Relaxed point defects in CuC2N3 (Cmcm)

Each is one defect in a periodic cell, named by the atoms that it adds and removes. Nearby atoms may have rearranged, and its site needn't be the most stable one. Unless it was free, the lattice is the bulk crystal's, which may come from another functional.

One C vacancy (C35Cu18N54, charge -1, atomic moments summing to 0.6 μB), loosely relaxed in r2SCAN+rVV10:
107
Lattice="5.0557 -8.6858 0 -5.0557 -8.6858 0 0 0 -15.6106" pbc="T T T"
Cu 0.169 -11.583 -15.51
Cu -1.587 -8.679 -15.55
Cu 1.767 -14.161 -15.411
Cu -0.51 -0.919 -15.268
N 3.335 -10.733 -14.248
N 0.053 -16.852 -14.125
N -0.059 -5.102 -14.098
N -3.468 -10.83 -14.04
N 1.754 -7.991 -14.026
N -1.85 -13.575 -13.945
N 0.007 -10.847 -13.871
N -1.661 -7.946 -13.912
N 1.714 -13.637 -13.693
N -0.063 -15.933 -13.506
C 3.139 -10.829 -13.021
C -0.005 -4.727 -12.989
C -3.366 -10.484 -12.922
C 1.782 -7.6 -12.922
C -1.74 -13.307 -12.809
C 0.046 -10.477 -12.759
C -1.691 -7.583 -12.797
C 1.706 -13.316 -12.565
N 3.443 -10.087 -11.953
N -3.214 -9.934 -11.782
N 1.789 -7.002 -11.786
N 0.087 -4.152 -11.849
N -1.605 -12.81 -11.636
N 0.067 -9.894 -11.616
N -1.707 -7.016 -11.648
N 1.628 -12.842 -11.378
C 3.378 -10.479 -10.743
C 0.045 -4.707 -10.694
C -3.348 -10.467 -10.625
C 1.798 -7.57 -10.634
C 0.079 -16.2 -10.463
C -1.662 -13.386 -10.492
C 0.027 -10.46 -10.465
C -1.703 -7.597 -10.504
C 1.707 -13.429 -10.247
N 3.396 -10.706 -9.583
N 0.03 -5.059 -9.577
N -3.405 -10.816 -9.51
N 1.781 -7.93 -9.52
N 0.05 -16.669 -9.384
N -1.691 -13.743 -9.376
N -0.01 -10.819 -9.351
N -1.683 -7.971 -9.395
N 1.772 -13.78 -9.129
Cu 3.432 -11.353 -7.916
Cu 1.857 -8.692 -7.893
Cu 0.01 -5.783 -7.94
Cu 3.398 -5.866 -7.766
Cu 1.579 -2.805 -7.849
Cu -0.002 -11.578 -7.723
Cu -1.769 -8.682 -7.747
Cu 0.023 -0.048 -7.744
Cu -3.333 -5.942 -7.545
N 0.012 -6.494 -6.295
N -1.641 -3.477 -6.304
N 1.756 -9.377 -6.235
N 1.633 -3.525 -6.204
N -0.001 -12.31 -6.081
N -1.72 -9.401 -6.098
N 3.384 -6.53 -6.095
N 0.02 -0.669 -6.054
N -3.355 -6.604 -5.88
C 0.013 -6.875 -5.188
C -1.639 -3.911 -5.216
C 1.732 -9.747 -5.124
C 1.667 -3.931 -5.107
C 0.001 -12.668 -4.966
C -1.693 -9.771 -4.987
C 3.39 -6.875 -4.975
C 0.032 -1.023 -4.937
C -3.362 -6.915 -4.751
N -1.615 -4.545 -4.098
N 1.708 -10.336 -3.983
N 0.024 -7.458 -4.044
N 1.721 -4.535 -3.973
N 0.008 -13.231 -3.811
N -1.663 -10.349 -3.839
N 3.405 -7.428 -3.814
N 0.053 -1.612 -3.798
N -3.362 -7.442 -3.578
C -0.035 -6.879 -2.897
C -1.725 -4.019 -2.929
C 1.704 -9.783 -2.824
C 1.647 -3.983 -2.816
C 0.003 -12.644 -2.668
C -1.641 -9.774 -2.691
C 3.333 -6.822 -2.683
C -0.007 -1.107 -2.616
C -3.382 -6.814 -2.456
N -0.087 -6.506 -1.789
N -1.823 -3.706 -1.805
N 1.694 -9.446 -1.702
N 1.6 -3.65 -1.693
N 0.001 -12.27 -1.558
N -1.612 -9.401 -1.581
N 3.269 -6.403 -1.591
N -0.044 -0.834 -1.475
N -3.39 -6.374 -1.369
Cu 3.084 -11.748 -0.128
Cu -0.112 -5.792 -0.14
Cu 1.552 -2.92 -0.051
Cu 1.755 -8.85 -0.004
Cu 3.146 -5.556 -0.002

One C vacancy (C35Cu18N54, charge +2), loosely relaxed in r2SCAN+rVV10:
107
Lattice="5.0557 -8.6858 0 -5.0557 -8.6858 0 0 0 -15.6106" pbc="T T T"
Cu -3.269 -11.665 -15.557
Cu 3.177 -11.728 -15.483
Cu -0.074 -1.039 -15.093
N -0.006 -16.721 -14.116
N -1.861 -13.518 -14.062
N 1.879 -13.487 -14.086
N -3.506 -10.725 -14.013
N 3.496 -10.7 -13.991
N -1.67 -7.937 -14.013
N 1.687 -7.94 -14.004
N 0.006 -5.092 -14.033
N 0.033 -10.768 -13.947
N 0.027 -15.822 -13.468
C -1.763 -13.3 -12.909
C 1.758 -13.3 -12.928
C -3.352 -10.468 -12.865
C -1.714 -7.569 -12.899
C 1.712 -7.567 -12.891
C -0.004 -4.702 -12.928
C 3.326 -10.468 -12.836
C 0.009 -10.429 -12.823
N -1.775 -6.997 -11.754
N -0.023 -4.102 -11.791
N -1.609 -12.852 -11.724
N 1.575 -12.873 -11.742
N -3.185 -9.983 -11.711
N 3.122 -10.014 -11.679
N -0.022 -9.875 -11.668
N 1.751 -6.987 -11.749
C -1.678 -13.418 -10.577
C 1.65 -13.442 -10.596
C -3.325 -10.513 -10.551
C -1.733 -7.559 -10.6
C 1.711 -7.544 -10.592
C -0.016 -4.676 -10.637
C -0.013 -10.452 -10.523
C 3.292 -10.543 -10.522
C -0.045 -16.38 -10.387
N -1.706 -13.761 -9.457
N 1.675 -13.788 -9.477
N -1.698 -7.915 -9.485
N 1.674 -7.898 -9.477
N -0.014 -5.043 -9.527
N -3.387 -10.862 -9.437
N 3.367 -10.9 -9.411
N -0.01 -10.826 -9.412
N -0.037 -16.773 -9.276
Cu -3.417 -5.884 -7.854
Cu 0.016 -5.786 -7.89
Cu -0.007 -11.557 -7.771
Cu -1.68 -8.671 -7.847
Cu 1.717 -8.61 -7.824
Cu 3.406 -5.869 -7.833
Cu 1.627 -2.83 -7.767
Cu -1.609 -2.892 -7.749
Cu 5.009 -8.753 -7.601
N -1.688 -9.408 -6.207
N 1.706 -9.388 -6.201
N -3.418 -6.573 -6.185
N 3.416 -6.559 -6.165
N 0.001 -6.501 -6.242
N -0.001 -12.301 -6.134
N -1.639 -3.588 -6.096
N 1.648 -3.573 -6.126
N -0.002 -0.756 -5.934
C -1.686 -9.773 -5.093
C 1.719 -9.759 -5.089
C -3.395 -6.91 -5.061
C 0.005 -6.875 -5.131
C 0.007 -12.663 -5.02
C 3.405 -6.898 -5.041
C -1.66 -3.966 -4.988
C 1.679 -3.964 -5.023
C 0.008 -1.114 -4.818
N 0.012 -7.454 -3.987
N 0.017 -13.223 -3.864
N -1.692 -10.343 -3.943
N 1.742 -10.333 -3.941
N -3.372 -7.459 -3.902
N 3.402 -7.449 -3.882
N 1.701 -4.558 -3.886
N -1.658 -4.55 -3.846
N 0.031 -1.701 -3.683
C -1.656 -9.769 -2.796
C 1.694 -9.763 -2.793
C -3.359 -6.875 -2.76
C 0.013 -6.903 -2.83
C 0.021 -12.624 -2.728
C 3.358 -6.862 -2.742
C -1.731 -4.042 -2.678
C 1.74 -4.036 -2.721
C 0.019 -1.227 -2.491
N -1.624 -9.402 -1.683
N 1.654 -9.398 -1.679
N 0.013 -6.567 -1.707
N -3.347 -6.485 -1.654
N 0.027 -12.222 -1.627
N 3.325 -6.468 -1.638
N 1.79 -3.756 -1.579
N -1.796 -3.776 -1.533
N 0.007 -0.988 -1.342
Cu -3.101 -5.503 -0.142
Cu 3.051 -5.509 -0.12
Cu 0.088 -11.417 -0.012
Cu -1.541 -8.663 -0.045
Cu 1.58 -8.653 -0.044
Cu 0.035 -5.868 -0.047

One C vacancy (C35Cu18N54, charge +1, atomic moments summing to 1 μB), loosely relaxed in r2SCAN+rVV10:
107
Lattice="5.0557 -8.6858 0 -5.0557 -8.6858 0 0 0 -15.6106" pbc="T T T"
Cu 1.729 -2.97 -15.6
Cu 3.246 -11.688 -15.516
Cu -0.079 -0.997 -15.107
N -0.001 -16.739 -14.081
N 1.863 -13.512 -14.057
N -1.833 -13.542 -14.027
N -3.504 -10.747 -14.034
N 3.492 -10.719 -13.983
N -1.699 -7.953 -14.009
N 1.717 -7.938 -13.993
N 0.009 -5.099 -14.03
N 0.003 -10.772 -13.947
N 0.036 -15.833 -13.44
C -1.744 -13.304 -12.88
C 1.744 -13.302 -12.905
C -3.363 -10.483 -12.887
C -1.734 -7.581 -12.896
C 1.733 -7.567 -12.88
C -0.002 -4.71 -12.924
C 3.33 -10.478 -12.832
C -0.013 -10.43 -12.825
N -1.782 -7.003 -11.752
N -0.02 -4.111 -11.787
N 1.587 -12.855 -11.72
N -1.626 -12.833 -11.697
N -3.213 -9.985 -11.734
N 3.14 -10.008 -11.676
N -0.03 -9.876 -11.669
N 1.758 -6.991 -11.735
C -1.676 -13.413 -10.555
C 1.652 -13.433 -10.577
C -3.333 -10.515 -10.573
C -1.74 -7.569 -10.599
C 1.715 -7.556 -10.582
C -0.011 -4.685 -10.633
C -0.016 -10.462 -10.528
C 3.3 -10.543 -10.521
C -0.038 -16.381 -10.418
N 1.674 -13.789 -9.462
N -3.387 -10.861 -9.458
N -1.702 -7.929 -9.486
N 1.671 -7.916 -9.469
N -0.007 -5.052 -9.522
N -1.699 -13.771 -9.44
N 3.372 -10.9 -9.41
N -0.008 -10.844 -9.419
N -0.025 -16.767 -9.304
Cu -0.003 -5.784 -7.88
Cu 1.639 -14.551 -7.829
Cu -0.005 -11.585 -7.782
Cu -1.691 -8.672 -7.847
Cu 1.686 -8.655 -7.831
Cu 3.402 -5.868 -7.815
Cu -1.605 -2.891 -7.751
Cu 1.638 -2.826 -7.788
Cu -0.019 -0.067 -7.635
N -1.687 -9.399 -6.205
N 1.699 -9.395 -6.192
N -3.399 -6.56 -6.166
N 3.407 -6.563 -6.152
N 0.004 -6.496 -6.231
N 0.003 -12.309 -6.137
N -1.625 -3.588 -6.099
N 1.655 -3.569 -6.15
N 0.002 -0.733 -5.956
C -1.688 -9.77 -5.093
C 1.714 -9.766 -5.08
C 0.009 -6.876 -5.123
C 1.683 -3.97 -5.051
C 0.009 -12.667 -5.022
C -3.387 -6.906 -5.045
C 3.409 -6.904 -5.029
C -1.646 -3.974 -4.995
C 0.011 -1.09 -4.839
N 0.017 -7.459 -3.981
N 0.016 -13.223 -3.863
N -1.689 -10.346 -3.946
N 1.736 -10.338 -3.931
N -3.375 -7.461 -3.887
N 3.419 -7.453 -3.868
N -1.655 -4.564 -3.856
N 1.707 -4.573 -3.918
N 0.028 -1.678 -3.704
C -1.668 -9.771 -2.798
C 1.699 -9.758 -2.786
C 0.015 -6.903 -2.825
C 1.725 -4.033 -2.758
C 0.009 -12.622 -2.729
C -3.358 -6.866 -2.75
C 3.373 -6.849 -2.736
C -1.714 -4.034 -2.693
C 0.007 -1.201 -2.512
N -1.644 -9.403 -1.686
N 1.668 -9.384 -1.675
N 0.015 -6.562 -1.703
N 0.007 -12.223 -1.627
N -3.339 -6.463 -1.649
N 3.332 -6.437 -1.639
N -1.777 -3.741 -1.557
N 1.76 -3.724 -1.626
N -0.006 -0.966 -1.362
Cu -3.161 -5.51 -0.119
Cu 3.168 -5.506 -0.097
Cu 0.01 -11.431 -0.009
Cu -1.6 -8.68 -0.042
Cu 1.633 -8.626 -0.043
Cu 0.034 -5.869 -0.046

One C vacancy (C35Cu18N54, charge -4), loosely relaxed in r2SCAN+rVV10:
107
Lattice="5.0557 -8.6858 0 -5.0557 -8.6858 0 0 0 -15.6106" pbc="T T T"
Cu -1.038 -15.364 -15.543
Cu 0.553 -12.375 -15.44
Cu 1.163 -2.184 -15.247
Cu -2.89 -8.527 -15.05
Cu -0.191 -5.709 -15.097
N 0.408 -16.41 -14.761
N 1.855 -13.57 -14.408
N 3.56 -10.927 -14.319
N -1.52 -13.914 -14.231
N 0.253 -11.067 -14.066
N 2.015 -8.078 -14.052
N -3.453 -10.747 -13.459
N -1.667 -8.035 -13.533
N 0.074 -5.052 -13.459
C 1.989 -13.407 -13.228
C 3.581 -10.645 -13.179
C -1.51 -13.523 -13.123
C 0.277 -10.651 -12.972
C 2.005 -7.704 -12.942
C -1.47 -7.746 -12.411
C -3.223 -10.506 -12.336
C 0.209 -4.726 -12.346
N 2.212 -13.077 -12.021
N -1.508 -12.93 -11.972
N 3.658 -10.126 -12.015
N 0.324 -10.054 -11.822
N 2.039 -7.129 -11.789
N 0.921 -14.922 -11.475
N -2.902 -10.07 -11.17
N -1.156 -7.295 -11.239
N 0.423 -4.212 -11.189
C 1.692 -13.864 -10.984
C -1.527 -13.463 -10.81
C 3.572 -10.589 -10.833
C 0.463 -15.799 -10.689
C 0.233 -10.641 -10.687
C 1.897 -7.685 -10.649
C -1.373 -7.804 -10.091
C 0.291 -4.809 -10.068
N -0.012 -16.66 -10.028
C -3.039 -10.637 -10.039
N -1.573 -13.765 -9.675
N 1.912 -13.618 -9.738
N 3.564 -10.778 -9.658
N 0.15 -11.021 -9.58
N 1.785 -8.033 -9.534
N -1.473 -8.126 -8.962
N 0.232 -5.209 -8.969
N -3.091 -11 -8.923
Cu 2.776 -12.335 -8.606
Cu 4.553 -9.068 -8.649
Cu 1.431 -14.514 -8.229
Cu -1.493 -14.394 -7.972
Cu 0.135 -11.813 -7.943
Cu 1.683 -8.679 -7.865
Cu -3.138 -11.709 -7.275
Cu -1.615 -8.774 -7.277
Cu 0.081 -5.933 -7.341
N -0.364 -0.82 -6.901
N -1.881 -3.644 -6.749
N -3.677 -6.542 -6.571
N 3.295 -6.349 -6.287
N -0.075 -12.239 -6.199
N 1.518 -9.32 -6.197
C -0.388 -1.066 -5.755
N -0.102 -6.532 -5.667
N -1.772 -9.386 -5.576
C -1.953 -3.861 -5.593
N 1.697 -3.638 -5.602
C -3.669 -6.784 -5.421
C 3.144 -6.65 -5.159
C -0.209 -12.529 -5.068
C 1.408 -9.655 -5.079
N -0.501 -1.556 -4.576
C -0.214 -6.826 -4.537
C 1.495 -3.897 -4.476
C -1.868 -9.66 -4.433
N -2.117 -4.305 -4.393
N -3.739 -7.256 -4.235
N 2.89 -7.152 -4.011
N -0.469 -13.026 -3.921
N 1.186 -10.167 -3.926
N -0.385 -7.341 -3.381
C -0.272 -1.007 -3.437
N -2.019 -10.155 -3.268
N 1.23 -4.368 -3.317
C -1.883 -3.737 -3.262
C -3.472 -6.662 -3.115
C 1.525 -9.666 -2.785
C 3.071 -6.665 -2.823
C -0.158 -12.615 -2.737
N -0.128 -0.699 -2.319
C -0.282 -6.77 -2.235
C 1.309 -3.743 -2.191
N -1.728 -3.374 -2.156
C -1.876 -9.626 -2.093
N -3.287 -6.302 -2.011
N 1.78 -9.348 -1.687
N 3.159 -6.393 -1.681
N 0.047 -12.408 -1.603
N -0.237 -6.391 -1.132
N 1.29 -3.296 -1.108
N -1.833 -9.294 -0.964
Cu -5.011 -8.732 -0.621
Cu -1.501 -2.601 -0.493
Cu 1.39 -14.964 -0.129
Cu 2.513 -8.716 -0.113

C in place of one Cu atom (C37Cu17N54, charge +3, atomic moments summing to 1.9 μB), loosely relaxed in r2SCAN+rVV10:
108
Lattice="5.0557 -8.6858 0 -5.0557 -8.6858 0 0 0 -15.6106" pbc="T T T"
Cu 0 -5.788 -15.588
C 0.005 -15.6 -14.836
N -1.891 -13.652 -14.176
N 1.888 -13.64 -14.17
N 0.002 -10.761 -14.132
N -1.649 -7.923 -14.115
N 1.68 -7.941 -14.101
N -3.335 -10.728 -13.976
N -0.001 -4.987 -13.974
N 3.349 -10.73 -13.948
N 0.003 -15.961 -13.62
C -1.778 -13.335 -13.047
C 1.76 -13.33 -13.04
C -0.007 -10.448 -13
C -1.694 -7.579 -12.994
C 1.694 -7.59 -12.981
C -3.388 -10.435 -12.841
C 3.374 -10.443 -12.811
C -0.008 -4.663 -12.847
C -0.004 -16.096 -12.416
N -1.655 -12.825 -11.884
N 1.615 -12.828 -11.877
N -0.019 -9.913 -11.836
N -1.79 -7.021 -11.841
N 1.747 -7.024 -11.829
N -3.401 -9.937 -11.66
N -0.019 -4.135 -11.676
N 3.35 -9.952 -11.627
N -0.038 -16.059 -11.212
C -1.716 -13.389 -10.732
C 1.689 -13.392 -10.725
C -0.011 -10.496 -10.693
C -1.715 -7.599 -10.692
C 1.691 -7.6 -10.679
C -3.38 -10.56 -10.536
C 3.358 -10.571 -10.501
C -0.014 -4.754 -10.549
C -0.009 -16.478 -10.019
N -1.704 -13.765 -9.622
N 1.682 -13.771 -9.616
N -0.008 -10.875 -9.583
N -1.692 -7.968 -9.581
N 1.673 -7.968 -9.566
N -0.012 -5.165 -9.451
N -3.359 -10.973 -9.44
N 3.352 -10.982 -9.403
N 0.002 -16.748 -8.881
Cu -0.003 -11.587 -7.93
Cu -1.602 -8.685 -7.933
Cu 1.569 -8.692 -7.922
Cu -3.324 -5.712 -7.928
Cu 3.317 -5.714 -7.937
Cu -0.002 -5.939 -7.825
Cu -1.724 -3.044 -7.768
Cu 1.763 -3.04 -7.806
Cu 0.045 -17.129 -7.137
N 0.006 -12.332 -6.292
N -1.67 -9.419 -6.291
N 1.67 -9.425 -6.281
N -3.408 -6.54 -6.32
N 3.392 -6.521 -6.321
N -0.005 -6.579 -6.142
N -1.689 -3.703 -6.103
N 1.707 -3.691 -6.135
N 0.015 -0.693 -5.579
C 0.01 -12.7 -5.179
C -1.692 -9.793 -5.18
C 1.705 -9.799 -5.171
C -3.327 -6.867 -5.191
C 3.328 -6.861 -5.196
C 0.002 -6.932 -5.024
C -1.684 -4.034 -4.978
C 1.702 -4.024 -5.011
C 0.009 -1.027 -4.457
N 3.247 -7.425 -4.054
N 0.014 -13.278 -4.029
N -1.741 -10.37 -4.032
N 1.767 -10.376 -4.023
N -3.23 -7.423 -4.046
N 0.013 -7.489 -3.868
N -1.624 -4.574 -3.815
N 1.645 -4.563 -3.847
N 0.001 -1.605 -3.323
C 0.01 -12.692 -2.884
C -1.684 -9.816 -2.878
C 1.714 -9.825 -2.867
C -3.298 -6.91 -2.877
C 3.309 -6.912 -2.885
C 0.01 -6.917 -2.722
C -1.765 -4.036 -2.666
C 1.776 -4.027 -2.696
C 0 -1.457 -2.084
N 0.008 -12.304 -1.777
N -1.658 -9.478 -1.753
N -3.291 -6.585 -1.751
N 3.304 -6.588 -1.758
N 1.696 -9.491 -1.741
N 0.009 -6.558 -1.604
N 1.906 -3.696 -1.573
N -1.898 -3.706 -1.544
N 0 -1.582 -0.886
Cu -0.014 -11.439 -0.188
Cu -3.496 -11.34 -0.087
Cu -1.533 -8.688 -0.135
Cu 1.577 -8.738 -0.108
Cu -1.546 -2.657 -0.063
Cu -1.497 -14.692 -0.029
Cu 1.49 -14.669 -0.028

C in place of one Cu atom (C37Cu17N54, charge +1), loosely relaxed in r2SCAN+rVV10:
108
Lattice="5.0557 -8.6858 0 -5.0557 -8.6858 0 0 0 -15.6106" pbc="T T T"
Cu -1.645 -14.393 -15.584
Cu -1.616 -8.67 -15.575
Cu 1.585 -8.653 -15.566
Cu -1.359 -2.471 -15.568
Cu 1.4 -2.441 -15.559
Cu -0.014 -5.857 -15.543
N 0.002 -17.3 -14.941
N 1.664 -13.741 -13.976
N -0.001 -10.829 -14.016
N -1.648 -13.759 -13.924
N -1.737 -7.956 -13.929
N 1.691 -7.949 -13.916
N -0.003 -5.08 -13.924
N -3.268 -10.863 -13.797
N 3.277 -10.868 -13.819
C 0.003 -17.172 -13.723
C 1.643 -13.383 -12.863
C -0.01 -10.446 -12.908
C -1.637 -13.394 -12.813
C -1.755 -7.584 -12.818
C 1.73 -7.582 -12.803
C -0.006 -4.697 -12.816
C -3.21 -10.58 -12.661
C 3.204 -10.572 -12.688
N 0.003 -16.693 -12.575
N -0.021 -9.855 -11.768
N -1.605 -12.83 -11.662
N 1.599 -12.824 -11.709
N -1.81 -7.005 -11.673
N 1.802 -7.01 -11.656
N -0.011 -4.121 -11.666
N -3.105 -10.074 -11.493
N 3.082 -10.061 -11.523
C -0.001 -16.877 -11.29
C 1.629 -13.41 -10.569
C -0.009 -10.421 -10.616
C -1.639 -13.415 -10.522
C -1.743 -7.573 -10.522
C 1.742 -7.582 -10.508
C -0.007 -4.714 -10.524
C -3.247 -10.648 -10.361
C 3.228 -10.632 -10.389
N -0.004 -16.888 -10.108
N 1.64 -13.79 -9.463
N -0.002 -10.785 -9.501
N -1.656 -13.794 -9.415
N -1.709 -7.936 -9.409
N 1.717 -7.948 -9.395
N -0.003 -5.096 -9.417
N 3.351 -10.98 -9.277
N -3.369 -10.996 -9.249
Cu -5.054 -8.685 -8.227
Cu 0.013 -11.497 -7.852
Cu -1.705 -14.435 -7.757
Cu 1.697 -14.441 -7.806
Cu 1.676 -8.669 -7.753
Cu -1.647 -8.623 -7.756
Cu 0 -5.793 -7.761
Cu -1.683 -3.043 -7.656
Cu 1.661 -3.087 -7.64
N 0.011 -0.498 -6.357
N 0.006 -12.234 -6.214
N -3.332 -6.434 -6.16
N -1.681 -9.375 -6.125
N 1.712 -9.381 -6.108
N 0.004 -6.496 -6.107
N 3.332 -6.44 -6.115
N -1.66 -3.654 -5.983
N 1.655 -3.673 -5.958
C 0.015 -0.72 -5.199
C 0.008 -12.616 -5.105
C -1.681 -9.753 -5.017
C 1.719 -9.757 -4.999
C 0.006 -6.874 -4.998
C -3.303 -6.794 -5.048
C 3.315 -6.801 -5.002
C -1.653 -3.991 -4.864
C 1.66 -4.004 -4.837
N 0.01 -13.204 -3.962
N 0.022 -1.151 -3.975
N -1.692 -10.332 -3.869
N 1.748 -10.334 -3.85
N 0.01 -7.458 -3.854
N -3.267 -7.371 -3.901
N 3.295 -7.377 -3.855
N -1.637 -4.524 -3.695
N 1.658 -4.532 -3.665
C 0.009 -12.638 -2.809
C -3.313 -6.785 -2.76
C 0.014 -0.784 -2.783
C 1.696 -9.751 -2.707
C -1.677 -9.75 -2.725
C 0.002 -6.898 -2.701
C 3.332 -6.792 -2.712
C -1.62 -3.873 -2.591
C 1.651 -3.878 -2.562
N 0.011 -12.278 -1.693
N -3.355 -6.417 -1.651
N -1.681 -9.373 -1.615
N 1.669 -9.375 -1.597
N -0.003 -6.551 -1.581
N 3.371 -6.428 -1.602
N 0.009 -0.527 -1.607
N -1.602 -3.401 -1.518
N 1.647 -3.402 -1.491
C 0.01 -0.951 -0.285
Cu 1.673 -14.364 -0.031
Cu 0.003 -11.582 -0.038

C in place of one Cu atom (C37Cu17N54, charge -1), loosely relaxed in r2SCAN+rVV10:
108
Lattice="5.0557 -8.6858 0 -5.0557 -8.6858 0 0 0 -15.6106" pbc="T T T"
Cu -1.456 -14.406 -15.57
Cu -2.357 -8.666 -15.519
C -4.363 -8.275 -15.507
Cu -0.082 -5.816 -15.491
Cu -3.275 -11.424 -15.405
N 1.661 -13.953 -14.387
N 0.055 -16.965 -14.264
N 3.391 -10.962 -14.052
N 0.02 -10.839 -14.099
N 1.774 -7.957 -14.026
N -1.505 -13.764 -13.907
N -1.669 -8.041 -13.892
N -0.027 -5.087 -13.853
N -3.242 -10.905 -13.702
C 1.673 -13.522 -13.295
C 0.133 -16.852 -13.064
C 0.01 -10.462 -12.992
C 3.303 -10.603 -12.943
C 1.757 -7.586 -12.915
C -1.553 -13.402 -12.796
C -1.676 -7.648 -12.786
C -0.013 -4.73 -12.738
C -3.262 -10.544 -12.591
N 1.689 -12.893 -12.168
N -0.057 -16.285 -11.905
N 3.181 -10.038 -11.8
N -0.001 -9.887 -11.842
N 1.732 -7.017 -11.763
N -1.591 -12.837 -11.643
N -1.638 -7.058 -11.636
N 0.006 -4.167 -11.581
N -3.235 -10.013 -11.424
C 1.615 -13.426 -11.004
C 0.014 -16.709 -10.683
C 0.011 -10.459 -10.696
C 3.254 -10.591 -10.65
C 1.733 -7.608 -10.624
C -1.63 -13.449 -10.518
C -1.66 -7.626 -10.49
C 0.001 -4.768 -10.447
C -3.303 -10.617 -10.301
N 1.559 -13.733 -9.875
N 0.015 -10.821 -9.582
N -0.011 -16.889 -9.508
N 3.294 -10.932 -9.532
N 1.727 -7.99 -9.517
N -1.667 -13.857 -9.423
N -1.669 -7.99 -9.373
N 0.005 -5.16 -9.342
N -3.361 -11.003 -9.198
Cu 1.546 -14.393 -8.218
Cu 0.04 -11.501 -7.928
Cu 3.321 -11.543 -7.867
Cu 1.744 -8.681 -7.861
Cu 3.35 -5.843 -7.776
Cu -1.651 -8.755 -7.748
Cu 5.002 -8.702 -7.651
Cu 0.025 -5.9 -7.706
Cu 1.632 -2.975 -7.549
N -3.424 -6.388 -6.569
N -0.002 -12.22 -6.288
N 1.72 -9.37 -6.206
N -1.681 -3.543 -6.231
N -1.685 -9.462 -6.1
N 3.305 -6.464 -6.113
N -0.015 -6.583 -6.046
N 1.597 -3.616 -5.892
N -0.052 -0.509 -5.779
C -3.312 -6.724 -5.45
C -0.017 -12.601 -5.18
C 1.751 -9.753 -5.1
C -1.637 -3.938 -5.132
C -1.696 -9.784 -4.971
C 3.242 -6.797 -4.994
C -0.029 -6.938 -4.928
C 1.603 -3.969 -4.777
C 0.001 -0.601 -4.594
N -3.168 -7.274 -4.31
N -0.029 -13.194 -4.043
N 1.796 -10.345 -3.962
N -1.575 -4.531 -4
N -1.683 -10.324 -3.811
N -0.042 -7.501 -3.777
N 3.153 -7.342 -3.84
N 1.591 -4.527 -3.623
N 0.136 -0.934 -3.349
C -3.299 -6.728 -3.151
C -0.014 -12.625 -2.889
C 1.77 -9.784 -2.806
C -1.599 -3.968 -2.847
C -1.748 -9.738 -2.662
C 3.292 -6.755 -2.707
C -0.049 -6.922 -2.63
C 1.646 -3.906 -2.5
C 0.057 -0.35 -2.197
N -3.363 -6.337 -2.048
N -0.012 -12.257 -1.779
N 1.757 -9.43 -1.689
N -1.593 -3.596 -1.739
N 3.368 -6.342 -1.616
N -1.796 -9.37 -1.548
N -0.048 -6.541 -1.522
N 1.687 -3.481 -1.412
N 0.054 -0.212 -0.995
Cu -3.671 -6.398 -0.215
Cu -0.009 -11.55 -0.133
Cu 1.753 -8.697 -0.05
Cu -1.624 -2.968 -0.077
